Relaxed crystal structures

BaOsSi (P4/nmm), relaxed in r2SCAN:
{"group": "P4/nmm", "origin": 2, "cell": {"a": 4.278, "c": 9.641}, "sites": [["Ba", "2c", 0.25, 0.25, 0.2778], ["Os", "2a", 0.75, 0.25, 0], ["Si", "2c", 0.25, 0.25, 0.8907]]}

BaOsSi (P4/nmm), relaxed in PBEsol:
{"group": "P4/nmm", "origin": 2, "cell": {"a": 4.259, "c": 8.516}, "sites": [["Ba", "2c", 0.25, 0.25, 0.3001], ["Os", "2a", 0.75, 0.25, 0], ["Si", "2c", 0.25, 0.25, 0.8707]]}

SrLaCuSi3 (Fmmm), relaxed in r2SCAN:
{"group": "Fmmm", "cell": {"a": 8.169, "b": 9.062, "c": 14.191}, "sites": [["Sr", "8f", 0.25, 0.25, 0.25], ["La", "8h", 0, 0.2423, 0], ["Cu", "8i", 0, 0, 0.333], ["Si", "8i", 0, 0, 0.1668], ["Si", "16n", 0.2447, 0, 0.4167]]}

SrLaCuSi3 (Cmmm), relaxed in r2SCAN:
{"group": "Cmmm", "cell": {"a": 8.157, "b": 14.163, "c": 4.545}, "sites": [["La", "2a", 0, 0, 0], ["La", "2b", 0.5, 0, 0], ["Sr", "4e", 0.25, 0.25, 0], ["Cu", "4j", 0, 0.3334, 0.5], ["Si", "4j", 0, 0.1678, 0.5], ["Si", "8q", 0.2531, 0.0835, 0.5]]}
